Relaxed structures from a DFT study of the gas-phase ligand exchange InF3 + AlCl3 → InClF2 + AlCl2F

They can include metastable forms and fragments. Learned potentials proposed many of the starting structures.

A free molecule (3 F and 1 In atoms, singlet), relaxed in ωB97X-D3(BJ):
4
pbc="F F F"
In 0 0 -0.001
F 1.068 0.466 -1.528
F -1.688 0.869 0.295
F 0.62 -1.335 1.234

A free molecule (1 Cl, 2 F and 1 In atoms, singlet), relaxed in ωB97X-D3(BJ):
4
pbc="F F F"
In -0.013 0.03 -0.038
Cl 0.535 -1.311 1.71
F 0.307 1.928 -0.028
F -0.829 -0.647 -1.644

The products' complex (1 Al, 3 Cl, 3 F and 1 In atoms, singlet), relaxed in ωB97X-D3(BJ):
8
pbc="F F F"
In 0.899 0.628 -1.21
F -0.898 -0.402 -0.63
F 0.296 2.395 -1.655
F -0.525 -2.191 1.466
Al -0.841 -0.618 1.111
Cl 1.145 0.491 1.224
Cl -2.315 0.459 2.09
Cl 2.24 -0.761 -2.396

An intermediate (1 Al, 3 Cl, 3 F and 1 In atoms, singlet), relaxed in ωB97X-D3(BJ):
8
pbc="F F F"
In 0.767 1.154 -0.921
F 2.59 1.524 -0.456
F -0.108 1.6 -2.567
F 0.418 -0.929 -0.558
Al -0.676 -1.055 0.814
Cl -0.73 1.23 0.995
Cl -2.552 -1.704 0.213
Cl 0.291 -1.822 2.479
